Relaxed structures: amorphous SiO2/HfO2 with an oxide layer of 50% Be and 50% Yb

Each slab has the added oxide between SiO2 below and HfO2 above. Learned potentials melted, quenched and relaxed it. DFT then relaxed only its middle, for up to 12 steps.

A slab (Be4Hf24O106Si24Yb4), relaxed in r2SCAN:
162
Lattice="10.5 0 0 0 10.5 0 0 0 28" pbc="T T F"
O 8.869 8.301 5.172
O 10.175 5.834 5.293
O 0.759 0.532 5.429
O 6.502 7.397 5.419
O 6.655 10.052 5.422
O 0.396 3.266 5.475
O 6.299 2.237 5.558
O 8.28 4 5.573
O 0.887 8.255 5.734
Si 7.415 8.677 5.816
Si 10.03 7.358 5.86
Si 9.808 4.388 5.968
O 5.803 4.938 5.971
Si 6.811 3.659 6.165
Si 0.844 1.93 6.28
Si 6.358 0.833 6.403
Si 0.954 9.727 6.415
Si 6.037 6.415 6.614
O 2.39 1.992 6.843
O 4.859 0.7 7.119
O 2.43 9.941 7.083
O 7.738 0.859 7.302
O 4.779 7.23 7.256
O 9.678 7.114 7.423
O 10.159 9.803 7.437
O 10.222 1.77 7.479
O 7.6 8.695 7.458
Si 3.263 0.778 7.553
O 9.866 4.404 7.582
O 6.827 3.411 7.761
O 7.197 6.24 7.773
Si 9.21 0.554 7.949
Si 8.287 7.394 8.191
O 2.878 5.903 8.323
O 4.265 3.652 8.58
Si 3.914 7.117 8.599
O 1.503 3.799 8.787
Si 10.413 3.979 9.031
O 3.156 1.028 9.132
Si 5.836 3.426 9.064
Si 2.926 4.484 9.073
O 3.08 8.335 9.254
O 9.094 0.183 9.501
O 5.975 1.956 9.733
O 8.756 7.573 9.696
O 4.953 6.712 9.761
O 10.052 2.621 9.873
O 6.261 4.544 10.164
O 9.775 5.017 10.163
O 0.86 7.73 10.548
O 2.855 4.848 10.638
Si 2.888 0.821 10.702
Si 2.325 8.438 10.703
Si 5.773 5.933 10.906
Si 9.81 7.657 10.911
O 1.999 10 10.928
Si 8.754 0.021 11.053
O 7.133 0.007 11.155
Si 5.951 1.178 11.161
O 1.784 1.909 11.24
Si 0.207 2.263 11.311
O 4.39 0.61 11.367
O 6.906 6.903 11.455
O 9.209 9.029 11.668
Si 9.474 4.869 11.796
O 9.683 1.104 11.872
O 3.195 7.998 11.98
O 9.591 6.527 12.103
O 0.171 3.679 12.212
Si 3.384 4.719 12.154
O 4.819 5.547 12.183
O 6.469 2.095 12.34
O 3.865 3.209 12.405
O 8.275 4.321 12.676
Hf 7.578 7.906 13.046
O 2.292 5.161 13.247
O 6.027 9.099 13.443
Hf 4.095 8.709 13.624
Hf 5.41 3.149 13.663
Be 8.368 3.751 14.175
O 7.126 6.594 14.277
Hf 1.191 3.901 14.385
O 4.813 1.577 14.62
O 3.005 9.984 14.685
O 2.2 2.365 14.837
O 8.523 8.861 14.752
O 7.138 3.053 14.879
O 9.73 3.788 14.926
O 4.296 7.309 14.875
O 4.84 4.538 14.989
Be 3.331 1.268 15.141
Yb 6.66 0.774 15.446
Be 4.298 5.898 15.381
Yb 6.879 7.797 15.962
O 1.329 4.915 16.086
O 0.975 8.301 16.087
O 5.798 9.59 16.322
Hf 9.717 9.193 16.35
Hf 2.422 9.546 16.604
O 8.351 0.248 16.688
O 3.472 0.855 16.711
Yb 5.961 4.038 16.835
O 0.7 0.152 16.926
O 7.7 5.286 16.938
O 4.188 5.731 16.943
Yb 9.781 4.246 17.162
O 6.306 1.939 17.352
O 8.651 7.875 17.356
Hf 2.602 4.376 17.533
Be 5.444 9.205 17.805
O 3.762 8.612 17.876
O 1.156 3.137 18.045
O 4.152 3.208 17.967
O 9.19 2.464 18.146
O 6.131 7.772 18.122
Hf 7.856 1.058 18.437
Hf 4.291 1.302 18.431
Hf 0.582 1.31 18.567
Hf 7.812 6.435 18.587
Hf 4.364 6.807 18.631
O 5.859 10.456 18.924
O 2.461 0.447 19.01
O 5.977 5.406 19.012
O 9.419 5.361 18.987
O 2.66 5.589 19.024
O 9.518 0.04 19.075
O 0.736 1.369 20.66
O 4.239 1.364 20.659
O 7.744 1.368 20.663
O 0.739 6.619 20.672
O 4.242 6.614 20.668
O 7.747 6.617 20.667
O 0.743 4.092 20.867
O 4.239 4.088 20.857
O 7.744 4.091 20.862
O 0.743 9.339 20.859
O 4.244 9.337 20.853
O 7.748 9.339 20.857
Hf 5.992 5.205 21.148
Hf 2.494 10.454 21.139
Hf 5.995 10.455 21.142
Hf 9.495 10.459 21.145
Hf 2.492 5.206 21.155
Hf 9.493 5.208 21.156
Hf 0.741 2.616 22.249
Hf 4.24 2.617 22.244
Hf 7.742 2.619 22.249
Hf 4.245 7.871 22.249
Hf 7.746 7.871 22.25
Hf 0.744 7.873 22.254
O 2.489 1.323 22.61
O 5.991 1.324 22.615
O 9.492 1.326 22.62
O 2.494 6.578 22.625
O 5.997 6.575 22.62
O 9.493 6.578 22.629
O 2.493 3.765 22.682
O 5.988 3.765 22.672
O 9.491 3.768 22.681
O 2.497 9.02 22.673
O 5.995 9.017 22.671
O 9.495 9.022 22.677

A slab (Be4Hf24O106Si24Yb4), relaxed in r2SCAN:
162
Lattice="10.5 0 0 0 10.5 0 0 0 28" pbc="T T F"
O 4.819 0.511 5.113
O 2.461 5.691 5.277
O 5.513 8.206 5.265
O 2.208 0.648 5.441
O 7.657 6.452 5.419
O 1.726 8.403 5.38
O 7.354 10.024 5.381
O 10.147 10.12 5.354
O 3.628 3.132 5.467
O 5.112 5.533 5.454
O 10.402 6.494 5.647
Si 5.764 9.775 5.709
Si 3.611 1.467 5.79
Si 3.704 4.766 5.88
Si 6.106 6.777 5.857
Si 1.471 6.856 5.915
Si 1.202 9.896 5.86
Si 8.765 9.824 6.198
Si 8.962 6.721 6.389
O 8.879 8.307 6.794
O 5.441 9.821 7.316
O 8.666 0.412 7.388
O 3.866 1.414 7.39
O 8.414 3.063 7.535
O 3.632 4.993 7.5
O 1.766 6.825 7.524
O 6.324 6.992 7.463
O 1.096 9.805 7.464
O 8.94 5.704 7.669
Si 5.03 0.634 8.207
Si 7.987 1.631 8.185
O 6.371 1.542 8.257
Si 3.048 6.274 8.345
Si 8.961 4.293 8.465
O 4.09 7.516 8.544
O 0.04 3.918 8.826
O 0.506 1.362 8.879
Si 5.647 7.101 8.928
Si 0.842 10.283 8.962
O 10.119 9.395 9.472
O 4.514 0.261 9.636
Si 0.678 2.719 9.678
O 8.393 1.672 9.786
O 2.248 3.111 9.828
O 5.816 5.689 9.781
O 6.243 8.318 9.8
O 8.141 4.544 9.854
O 2.785 5.737 9.855
O 2.07 10.113 9.989
Si 2.685 4.378 10.726
Si 6.739 4.648 10.696
Si 3.401 0.05 10.782
O 6.318 3.002 10.775
O 6.692 0.195 10.978
Si 7.317 1.704 11.018
Si 9.996 8.986 11.048
Si 6.935 9.091 11.021
O 10.472 2.712 11.168
O 8.422 8.62 11.214
O 0.327 7.684 11.37
O 3.854 9.231 11.621
O 3.358 1.343 11.702
O 3.915 4.015 11.7
O 1.416 4.779 11.697
O 10.318 10.332 11.878
Be 4.273 2.501 12.048
Si 0.186 3.875 12.292
O 6.751 5.149 12.25
O 6.276 8.62 12.465
O 7.79 1.788 12.613
O 4.118 6.892 12.59
Yb 1.868 7.11 12.551
O 9.462 4.797 12.681
Si 4.643 8.4 12.753
O 5.164 2.342 13.322
Yb 9.724 0.986 13.356
O 0.56 2.952 13.62
Be 6.475 1.621 13.671
Yb 4.764 5.044 13.697
O 1.96 8.846 13.671
Hf 8.049 5.253 14.011
O 1.627 5.721 14.084
O 4.712 9.006 14.249
O 8.808 9.913 14.292
Be 4.167 2.242 14.534
O 7.686 7.116 14.493
Hf 7.158 9.06 14.548
O 3.449 3.586 14.716
O 6.448 0.625 14.84
O 6.481 4.289 14.791
Hf 1.599 4.108 14.969
Hf 2.864 9.661 15.113
O 3.718 0.937 15.213
O 4.506 6.389 15.302
O 8.889 4.17 15.594
O 1.338 9.862 16.505
Hf 5.288 0.433 16.634
O 0.36 1.843 16.572
O 6.628 9.143 16.582
Hf 7.011 3.867 16.737
O 0.956 4.893 16.659
O 4.029 9.156 16.713
O 5.408 2.47 16.756
Hf 5.025 7.279 16.885
O 6.458 5.8 17.107
Si 0.304 0.384 17.33
Hf 9.995 3.532 17.382
O 9.269 10.386 17.49
O 8.203 2.402 17.62
O 3.439 6.997 17.97
O 3.84 0.791 18.086
O 8.592 4.738 18.067
O 3.3 4.186 18.176
O 8.857 7.824 18.204
Hf 1.937 5.673 18.349
Hf 7.778 9.438 18.318
Yb 2.455 9.134 18.362
Hf 4.317 2.645 18.553
Hf 7.721 6.354 18.561
O 6.494 0.66 18.711
O 0.975 0.345 18.809
O 6.217 7.756 18.847
Be 7.28 2.166 18.86
O 6.169 3.575 18.86
O 0.639 4.082 18.932
O 1.101 7.474 18.871
O 2.231 2.283 20.474
O 7.483 2.283 20.492
O 2.226 5.782 20.473
O 7.478 5.787 20.491
O 2.232 9.296 20.475
O 7.487 9.293 20.492
O 4.957 2.285 20.684
O 10.201 2.283 20.678
O 4.953 5.787 20.678
O 10.198 5.782 20.675
O 4.958 9.288 20.683
O 10.204 9.285 20.68
Hf 0.818 0.535 20.96
Hf 6.072 0.536 20.977
Hf 0.814 4.033 20.958
Hf 6.068 4.036 20.974
Hf 0.813 7.534 20.956
Hf 6.068 7.536 20.975
Hf 3.478 2.285 22.065
Hf 8.735 2.281 22.075
Hf 3.476 5.785 22.062
Hf 8.732 5.781 22.074
Hf 3.48 9.288 22.063
Hf 8.737 9.283 22.075
O 2.187 0.54 22.435
O 2.183 4.036 22.431
O 7.437 4.034 22.448
O 2.184 7.537 22.425
O 7.438 7.536 22.448
O 4.627 0.535 22.497
O 7.441 0.535 22.453
O 9.884 0.532 22.495
O 4.623 4.038 22.492
O 9.88 4.032 22.492
O 4.623 7.535 22.493
O 9.88 7.529 22.49

A slab (Be4Hf24O106Si24Yb4), relaxed in r2SCAN:
162
Lattice="10.5 0 0 0 10.5 0 0 0 28" pbc="T T F"
O 3.666 2.724 5.131
O 3.032 5.545 5.054
O 1.016 7.548 5.089
O 10.329 9.98 5.279
O 8.821 7.913 5.355
O 4.324 0.111 5.516
O 6.169 8.656 5.479
O 1.853 0.997 5.662
O 6.963 6.157 5.719
Si 2.386 6.914 5.736
O 3.54 8.05 5.717
O 9.912 2.078 5.776
Si 3.625 4.202 5.82
Si 10.304 8.427 5.758
Si 3.38 1.358 5.983
Si 7.364 7.682 6.023
Si 0.332 0.782 6.098
Si 4.714 9.126 6.06
O 7.902 3.769 6.207
O 5.187 4.408 6.188
O 10.488 4.592 6.499
Si 9.413 3.357 6.643
Si 6.7 4.818 6.565
O 2.556 3.998 7.044
O 1.871 6.428 7.22
O 10.494 8.426 7.388
Si 1.29 4.928 7.456
O 3.558 1.579 7.589
O 7.48 7.823 7.622
O 0.295 0.471 7.701
O 4.841 9.188 7.662
O 9.469 2.91 8.204
O 6.757 5.049 8.176
Si 10.331 9.633 8.477
O 4.723 3.605 8.804
Si 4.074 2.117 8.974
O 1.01 4.447 8.966
O 8.731 9.636 8.961
Si 7.582 8.503 9.073
Si 4.759 9.754 9.197
O 5.054 0.872 9.403
Si 10.014 3.946 9.35
Si 5.584 4.882 9.35
O 9.214 5.282 9.373
O 2.743 2.328 9.827
Be 7.89 5.685 9.752
O 4.846 6.245 9.79
O 6.14 8.975 9.787
O 0.616 9.265 9.856
O 3.426 9.375 9.972
O 7.84 7.255 10.094
O 6.7 4.946 10.595
Be 2.023 9.25 10.559
O 9.954 3.247 10.827
Hf 6.107 6.957 11.301
O 8.888 0.874 11.404
O 1.087 1.239 11.449
Si 2.376 2.293 11.384
Si 10.109 1.868 11.688
O 6.212 0.6 11.963
O 3.723 1.695 12.028
O 1.912 3.685 11.99
Yb 10.041 8.346 12.149
O 1.736 8.963 12.132
O 7.987 9.12 12.21
Si 7.733 0.18 12.384
O 0.011 6.395 12.385
Si 4.793 0.742 12.732
O 4.785 7.214 12.695
O 7.323 6.444 12.781
Hf 0.335 4.559 12.89
O 4.129 9.798 12.989
O 10.085 2.373 13.237
Si 2.626 9.341 13.456
O 8.854 4.504 13.695
O 8.02 0.932 13.84
O 5.148 1.478 14.108
Si 7.839 5.749 14.116
O 9.97 9.135 14.245
O 1.973 0.013 14.319
Si 4.469 7.26 14.261
O 2.949 7.953 14.369
Hf 8.105 2.803 14.58
O 1.154 4.66 14.564
Yb 0.079 0.628 14.802
O 6.722 4.693 14.778
O 4.206 5.753 14.87
O 8.522 6.777 15.168
O 5.502 7.905 15.325
Be 5.366 4.942 15.515
Si 5.114 1.413 15.703
Yb 2.153 5.973 15.702
O 9.55 2.51 15.806
O 6.562 2.24 15.974
Hf 9.56 8.276 16.005
O 3.809 2.235 16.207
O 0.82 7.457 16.419
O 5.219 10.467 16.381
O 10.492 10.194 16.723
O 7.862 9.197 16.877
O 5.177 4.523 17
Hf 5.992 8.757 17.059
O 8.188 4.58 17.19
O 0.947 5 17.344
Hf 10.111 3.518 17.566
O 3.088 6.553 17.747
Hf 6.725 3.176 17.798
O 1.137 2.124 17.914
Hf 3.203 2.455 18.055
O 8.407 2.177 18.232
O 6.232 6.998 18.201
O 9.505 7.214 18.195
Hf 1.038 6.882 18.372
Hf 1.067 10.487 18.425
O 5.272 1.973 18.547
Yb 8.104 0.158 18.578
Hf 4.602 5.654 18.579
O 1.83 8.706 18.631
O 3.139 0.579 18.741
Hf 8.098 5.913 18.688
O 6.04 9.879 18.986
O 3.21 4.176 19.107
Be 4.811 0.55 19.169
O 6.41 4.573 19.234
O 9.642 4.565 19.233
O 9.87 9.877 19.26
O 1.063 0.494 20.798
O 4.57 0.496 20.793
O 8.073 0.49 20.802
O 1.059 5.741 20.798
O 4.568 5.741 20.794
O 8.065 5.74 20.798
O 1.063 3.216 20.986
O 4.566 3.219 20.987
O 8.064 3.212 20.987
O 1.067 8.469 20.989
O 4.571 8.471 20.977
O 8.073 8.466 20.989
Hf 2.814 4.337 21.279
Hf 6.317 4.337 21.281
Hf 9.812 4.335 21.279
Hf 2.82 9.588 21.276
Hf 6.324 9.588 21.276
Hf 9.82 9.589 21.287
Hf 1.065 1.752 22.378
Hf 4.567 1.754 22.376
Hf 8.066 1.752 22.382
Hf 1.064 7.003 22.378
Hf 4.567 7.006 22.371
Hf 8.066 7.001 22.38
O 2.822 0.464 22.743
O 6.318 0.465 22.745
O 2.815 5.716 22.744
O 6.317 5.715 22.75
O 9.814 5.712 22.75
O 9.82 0.463 22.758
O 2.815 2.905 22.806
O 6.315 2.906 22.811
O 9.814 2.904 22.807
O 2.82 8.155 22.801
O 6.315 8.156 22.801
O 9.817 8.153 22.814

A slab (Be4Hf24O106Si24Yb4), relaxed in r2SCAN:
162
Lattice="10.5 0 0 0 10.5 0 0 0 28" pbc="T T F"
O 9.397 2.346 5.058
O 0.727 4.237 5.092
O 8.346 4.826 5.065
O 1.41 1.772 5.528
Si 9.644 3.925 5.46
O 10.32 10.194 5.549
O 3.377 3.662 5.736
O 6.551 6.678 5.672
Si 10.37 1.303 5.844
Si 1.814 3.294 5.938
O 2.364 9.515 6.053
Si 7.235 5.285 6.182
O 6.019 4.172 6.327
O 4.699 8.564 6.277
Si 0.819 9.331 6.504
O 4.219 6.012 6.597
Si 4.443 4.417 6.719
Si 5.361 7.169 6.664
O 0.429 7.787 6.832
O 9.6 4.135 7.047
Si 3.451 9.07 7.181
O 9.992 1.498 7.426
O 1.483 3.366 7.536
O 7.773 5.666 7.691
O 2.749 7.837 8.019
O 0.869 9.965 8.004
O 4.112 3.984 8.244
Si 0.24 4.218 8.166
Si 1.226 7.245 8.181
O 5.928 7.349 8.192
O 4.053 10.207 8.184
O 0.948 5.666 8.277
Si 10.428 0.563 8.679
Si 6.991 6.364 8.943
O 8.971 0.16 9.318
O 0.495 7.749 9.513
O 10.143 3.774 9.57
O 6.131 5.146 9.631
Si 4.651 4.519 9.701
Si 4.614 10.306 9.714
O 6.169 0.336 9.807
O 0.861 1.269 9.795
O 7.903 7.12 9.992
O 3.617 5.642 10.294
Si 7.734 0.352 10.412
O 3.384 0.613 10.487
O 4.58 8.89 10.533
Be 9.445 3.933 10.811
O 4.678 3.342 10.852
Be 8.489 8.155 10.885
Si 1.901 1.112 10.994
Si 0.814 7.641 11.079
O 2.029 8.707 11.25
O 7.987 1.713 11.258
O 8.01 9.568 11.399
O 1.435 6.231 11.605
O 9.878 8.072 11.682
O 2.362 2.475 11.793
Si 3.028 5.944 11.775
Si 3.56 8.729 11.781
O 9.014 4.512 12.038
O 1.088 0.398 12.246
Si 3.774 3.214 12.2
O 3.758 7.241 12.488
Be 7.431 1.926 12.654
O 3.35 4.69 12.729
O 3.775 9.769 12.975
Yb 9.801 9.814 12.982
O 4.349 2.369 13.457
O 7.187 3.281 13.467
Si 8.303 4.487 13.465
O 7.079 0.806 13.59
Yb 2.559 1.031 13.843
O 7.608 5.867 13.92
O 0.535 8.295 13.916
O 6.304 8.64 14.04
Be 6.325 10.159 14.133
O 1.078 2.333 14.55
O 9.415 4.099 14.637
Yb 4.169 8.608 14.786
Yb 5.979 2.267 15.021
O 9.152 9.358 15.133
Si 10.2 2.752 15.217
Hf 7.241 7.333 15.174
O 5.288 0.107 15.254
Si 10.322 8.155 15.321
O 2.426 10.082 15.273
O 9.165 1.512 15.351
O 5.388 6.7 15.645
O 9.358 6.907 15.756
O 4.684 3.371 16.566
O 0.75 8.519 16.619
O 10.414 3.383 16.729
Hf 8.826 0.115 16.808
O 7.355 3.957 16.78
O 7.131 9.086 16.8
O 3.968 8.907 16.931
O 7.082 1.246 16.955
Hf 5.549 5.178 17.141
O 7.375 6.382 17.114
O 0.305 0.692 17.221
O 3.77 0.995 17.211
Hf 9.11 5.109 17.163
O 3.476 5.956 17.222
Hf 2.116 10.265 17.204
O 0.631 5.854 17.3
Hf 5.502 10.375 17.365
Si 2.085 5.368 17.833
O 2.164 3.817 18.255
O 9.162 9.007 18.309
Hf 3.939 2.599 18.404
Hf 0.247 2.348 18.468
Hf 7.303 2.715 18.488
Hf 3.881 7.743 18.542
Hf 0.283 7.769 18.469
Hf 7.373 7.892 18.499
O 9.062 3.83 18.732
O 2.067 8.901 18.722
O 8.962 1.287 18.825
O 5.582 3.846 18.849
O 5.527 6.472 18.843
O 9.119 6.52 18.901
O 5.593 8.978 18.854
O 5.573 1.276 18.957
O 2.053 1.372 18.958
O 2.085 6.446 19.082
O 0.304 2.446 20.595
O 3.81 2.442 20.593
O 7.31 2.444 20.594
O 0.302 7.698 20.608
O 3.809 7.694 20.605
O 7.31 7.696 20.607
O 0.312 5.171 20.801
O 3.812 5.169 20.797
O 7.313 5.169 20.799
O 0.311 10.418 20.794
O 3.811 10.415 20.791
O 7.312 10.416 20.794
Hf 2.061 1.031 21.076
Hf 5.563 1.03 21.076
Hf 9.061 1.034 21.079
Hf 2.062 6.284 21.09
Hf 5.563 6.282 21.09
Hf 9.061 6.287 21.094
Hf 0.312 3.695 22.182
Hf 3.812 3.693 22.179
Hf 7.313 3.693 22.182
Hf 3.811 8.949 22.186
Hf 7.311 8.948 22.188
Hf 0.31 8.95 22.189
O 2.061 2.401 22.547
O 5.561 2.4 22.549
O 9.06 2.401 22.554
O 2.065 4.841 22.613
O 5.562 4.84 22.612
O 9.063 4.842 22.614
O 2.059 7.654 22.561
O 5.56 7.653 22.562
O 9.059 7.655 22.569
O 2.062 10.096 22.607
O 5.56 10.096 22.608
O 9.062 10.098 22.61

A slab (Be4Hf24O106Si24Yb4), relaxed in r2SCAN:
162
Lattice="10.5 0 0 0 10.5 0 0 0 28" pbc="T T F"
O 9.19 0.723 5.039
O 6.332 1.3 5.018
O 3.861 0.31 5.181
O 1.359 10.039 5.265
O 3.289 8.157 5.445
O 3.444 5.372 5.598
Si 7.74 1.018 5.792
Si 2.856 9.693 5.827
Si 10.483 0.13 5.91
Si 4.929 1.329 5.872
O 4.402 2.863 5.952
Si 3.821 6.833 6.224
O 5.456 6.79 6.241
Si 3.469 4.04 6.547
O 7.414 4.981 6.511
O 1.947 3.514 6.597
O 8.003 7.577 6.607
O 7.447 10.14 6.574
O 9.841 3.925 6.745
O 0.426 1.409 6.78
O 7.867 2.301 6.779
O 9.927 9.384 6.783
Si 6.879 6.454 6.936
Si 0.567 2.962 7.171
Si 8.284 3.799 7.207
Si 8.409 9.022 7.212
O 5.157 0.792 7.405
O 3.045 9.826 7.458
O 3.082 6.84 7.702
O 3.98 4.497 8.052
O 5.314 8.679 8.225
Si 4.472 10.071 8.231
O 6.716 6.516 8.555
O 0.556 2.949 8.789
O 8.104 3.951 8.799
O 8.279 9.181 8.804
O 2.89 2.229 9.129
Si 5.917 7.77 9.397
Si 3.543 3.713 9.494
Yb 2.477 6.79 9.659
Si 1.43 2.087 9.808
Si 7.561 5.142 9.786
O 4.275 10.199 9.849
O 0.673 0.632 10.045
O 2.484 4.75 10.087
O 0.492 7.233 10.126
O 4.75 7.1 10.278
Si 8.019 9.583 10.291
O 7.372 0.554 10.381
O 8.384 6.17 10.611
O 6.865 8.416 10.57
O 4.514 3.138 10.685
O 6.26 4.801 10.661
O 2.377 8.767 11.009
O 9.345 9.532 11.138
Si 3.623 9.792 11.312
O 1.215 2.481 11.401
Si 0.248 1.133 11.603
Hf 0.411 8.379 11.563
Si 5.63 3.68 11.723
Si 7.731 1.332 11.759
O 9.28 1.77 11.814
Be 7.684 6.961 11.842
O 6.884 2.66 11.947
Si 4.835 7.228 11.987
O 3.303 0.565 12.169
O 3.47 6.391 12.277
O 4.602 8.833 12.284
O 6.273 6.854 12.59
O 8.908 7.483 12.634
O 0.804 0.086 12.704
O 7.455 0.282 12.936
Be 2.226 0.716 13.219
O 5.234 4.126 13.211
O 0.803 6.973 13.195
Si 9.745 6.832 13.808
Hf 2.415 5.894 14.03
O 9.441 5.376 14.43
Si 7.545 0.286 14.539
O 2.409 1.358 14.549
O 2.568 4.029 14.613
O 0.147 2.755 14.746
O 4.128 6.568 14.897
O 6.112 10.078 14.957
Yb 8.757 3.438 15.11
O 8.871 10.164 15.1
O 7.249 1.752 15.223
Si 1.699 2.648 15.154
Yb 4.953 4.422 15.21
O 9.66 7.683 15.181
Hf 5.159 8.308 15.276
Be 9.779 9.167 15.724
O 1.547 6.306 15.788
O 6.888 4.431 16.249
O 4.587 2.672 16.343
O 6.49 7.693 16.417
O 4.199 9.546 16.444
Hf 5.581 0.929 16.609
Hf 10.119 6.125 16.551
O 1.803 2.649 16.824
O 9.649 4.24 16.855
O 0.157 9.108 16.944
Be 2.301 6.324 17.212
O 3.418 5.004 17.51
O 6.817 10.11 17.71
O 8.863 7.035 17.848
O 3.391 7.398 17.83
O 6.703 2.13 17.947
Hf 3.413 2.9 18.088
O 0.904 6.489 18.112
O 4.098 0.913 18.176
Hf 6.984 4.175 18.195
O 9.445 1.192 18.313
Hf 7.12 8.021 18.29
Yb 0.032 2.952 18.382
Hf 3.613 9.408 18.373
O 6.171 6.154 18.559
Hf 0.046 8.292 18.629
Hf 7.769 0.798 19.001
Hf 4.263 6.025 19.005
O 5.098 3.938 19.121
O 1.901 3.531 19.235
O 8.657 3.783 19.195
O 5.276 8.699 19.208
O 1.821 9.134 19.201
O 8.689 9.162 19.226
O 0.086 2.303 20.795
O 3.583 2.304 20.797
O 7.085 2.303 20.796
O 0.087 7.554 20.8
O 3.584 7.553 20.801
O 7.082 7.555 20.8
O 0.084 4.824 20.988
O 3.584 4.825 20.993
O 7.085 4.825 20.991
O 0.084 10.074 20.991
O 3.587 10.077 20.99
O 7.083 10.075 20.994
Hf 1.833 3.707 21.281
Hf 5.334 3.708 21.281
Hf 8.834 3.707 21.281
Hf 1.835 8.957 21.284
Hf 5.333 8.956 21.287
Hf 8.834 8.957 21.285
Hf 0.085 1.042 22.377
Hf 3.586 1.042 22.378
Hf 7.085 1.04 22.38
Hf 0.085 6.29 22.379
Hf 3.583 6.291 22.382
Hf 7.084 6.291 22.38
O 5.335 2.325 22.748
O 8.834 2.327 22.75
O 1.833 2.331 22.753
O 1.831 5.139 22.808
O 5.335 5.136 22.81
O 8.835 5.138 22.808
O 1.834 7.581 22.756
O 5.331 7.576 22.756
O 8.834 7.578 22.754
O 1.836 10.391 22.807
O 5.333 10.385 22.815
O 8.835 10.387 22.811

A slab (Be4Hf24O106Si24Yb4), relaxed in r2SCAN:
162
Lattice="10.5 0 0 0 10.5 0 0 0 28" pbc="T T F"
O 3.067 4.83 5.147
O 4.667 7.1 5.216
O 5.625 4.54 5.267
O 2.52 8.545 5.343
O 5.421 1.825 5.528
O 1.335 2.779 5.557
O 0.708 10.421 5.6
Si 4.436 5.567 5.661
O 0.04 7.7 5.677
O 4.965 9.688 5.66
O 9.241 5.176 5.788
O 3.071 0.876 6.049
O 7.597 3.036 6.027
Si 4.02 8.399 5.952
Si 5.995 3.208 6.132
Si 1.106 8.886 6.06
Si 1.522 1.25 6.163
Si 2.011 4.146 6.189
Si 4.64 0.647 6.294
Si 10.241 6.297 6.455
O 1.077 5.396 6.643
Si 8.636 4.002 6.757
O 4.352 5.691 7.282
O 9.753 3.099 7.498
O 2.792 3.655 7.543
O 3.855 8.33 7.582
O 1.115 1.322 7.708
O 5.402 3.393 7.657
O 1.316 8.785 7.687
O 5.012 0.699 7.878
O 7.817 4.798 7.913
O 9.558 6.74 7.875
Si 4.153 4.334 8.141
Si 10.461 2.067 8.516
Si 2.661 8.774 8.604
Si 8.626 5.834 8.843
O 9.273 1.074 9.005
O 3.069 10.189 9.264
Si 4.428 0.539 9.373
O 7.652 6.784 9.643
O 4.12 4.531 9.727
O 3.993 1.99 9.882
O 0.631 2.631 9.908
O 2.469 7.82 9.892
O 9.479 4.976 9.959
O 8.471 9.292 10.08
Si 8.913 0.25 10.354
Be 8.087 7.907 10.543
O 5.425 10.471 10.547
Si 4.543 3.276 10.655
O 6.093 3.331 11.015
O 7.713 1.051 11.198
O 10.201 0.57 11.366
Si 0.193 2.104 11.375
Si 9.486 4.682 11.51
Si 2.675 7.662 11.492
Si 6.411 0.247 11.806
O 9.355 3.053 11.773
O 3.493 6.339 11.818
O 3.667 3.232 12.049
O 8.365 7.584 12.005
O 0.352 5.132 12.188
O 1.178 7.584 12.206
O 3.359 8.971 12.214
O 1.287 2.351 12.501
O 8.223 5.088 12.531
Hf 7.194 3.042 12.656
O 6.79 9.555 12.804
O 6.026 1.357 13.005
Si 2.791 2.304 13.091
Si 0.685 6.388 13.153
Si 8.27 6.656 13.234
O 3.064 0.759 13.405
Yb 3.886 5.166 13.416
O 5.843 4.162 13.645
Si 3.304 9.655 13.684
O 9.78 6.693 13.988
O 1.786 5.877 14.211
O 3.034 3.224 14.409
O 7.99 2.733 14.516
O 4.692 9.564 14.526
O 7.402 6.944 14.579
O 2.142 8.987 14.616
Hf 6.494 10.217 14.685
O 4.167 6.722 14.76
O 9.093 9.41 14.911
O 0.291 2.337 15.222
Hf 10.324 0.395 15.44
Yb 6.078 3.397 15.554
Hf 2.473 7.253 15.687
O 5.952 1.273 15.918
Hf 8.924 7.738 15.98
Yb 1.865 3.503 16.164
Yb 5.7 7.031 16.212
Hf 9.1 3.134 16.253
O 6.853 9.044 16.331
O 7.722 4.618 16.356
O 0.345 7.09 16.395
O 8.958 1.116 16.63
O 5.019 4.827 16.695
O 2.446 5.448 16.837
O 1.028 10.456 16.816
O 3.867 7.898 16.994
O 0.08 4.306 17.074
Be 5.706 0.66 17.304
O 7.548 6.918 17.466
O 4.295 0.304 17.809
O 9.326 8.697 17.793
O 3.151 2.821 17.869
O 8.136 2.946 18.113
Hf 0.68 6.022 18.096
Be 3.185 1.292 18.248
Be 8.283 1.317 18.207
O 6.852 0.478 18.328
Hf 3.905 4.665 18.381
Hf 7.629 4.976 18.393
O 1.706 8.156 18.526
Hf 7.364 9.035 18.504
Hf 3.675 9.035 18.624
Hf 0.428 9.748 18.573
O 5.567 8.436 18.875
O 9.365 5.765 19.038
O 2.241 0.333 19.08
O 9.319 0.456 19.108
O 5.739 5.37 19.073
O 2.338 5.624 19.167
O 0.516 4.367 20.697
O 4.013 4.365 20.699
O 7.513 4.366 20.697
O 0.514 9.617 20.695
O 4.013 9.615 20.697
O 7.514 9.616 20.694
O 0.516 1.644 20.89
O 4.015 1.643 20.891
O 7.514 1.643 20.889
O 0.515 6.893 20.891
O 4.015 6.892 20.894
O 7.516 6.892 20.89
Hf 2.264 0.53 21.18
Hf 5.764 0.53 21.179
Hf 9.265 0.53 21.179
Hf 2.264 5.779 21.182
Hf 5.764 5.779 21.182
Hf 9.265 5.779 21.181
Hf 0.515 3.115 22.28
Hf 4.015 3.115 22.281
Hf 7.515 3.115 22.28
Hf 0.515 8.366 22.28
Hf 4.016 8.365 22.281
Hf 7.515 8.365 22.278
O 2.266 1.968 22.705
O 5.765 1.969 22.704
O 9.264 1.968 22.703
O 2.262 4.41 22.657
O 5.764 4.411 22.656
O 9.264 4.408 22.653
O 2.265 7.219 22.706
O 5.766 7.22 22.704
O 9.265 7.218 22.705
O 2.263 9.66 22.654
O 5.765 9.661 22.653
O 9.263 9.659 22.651
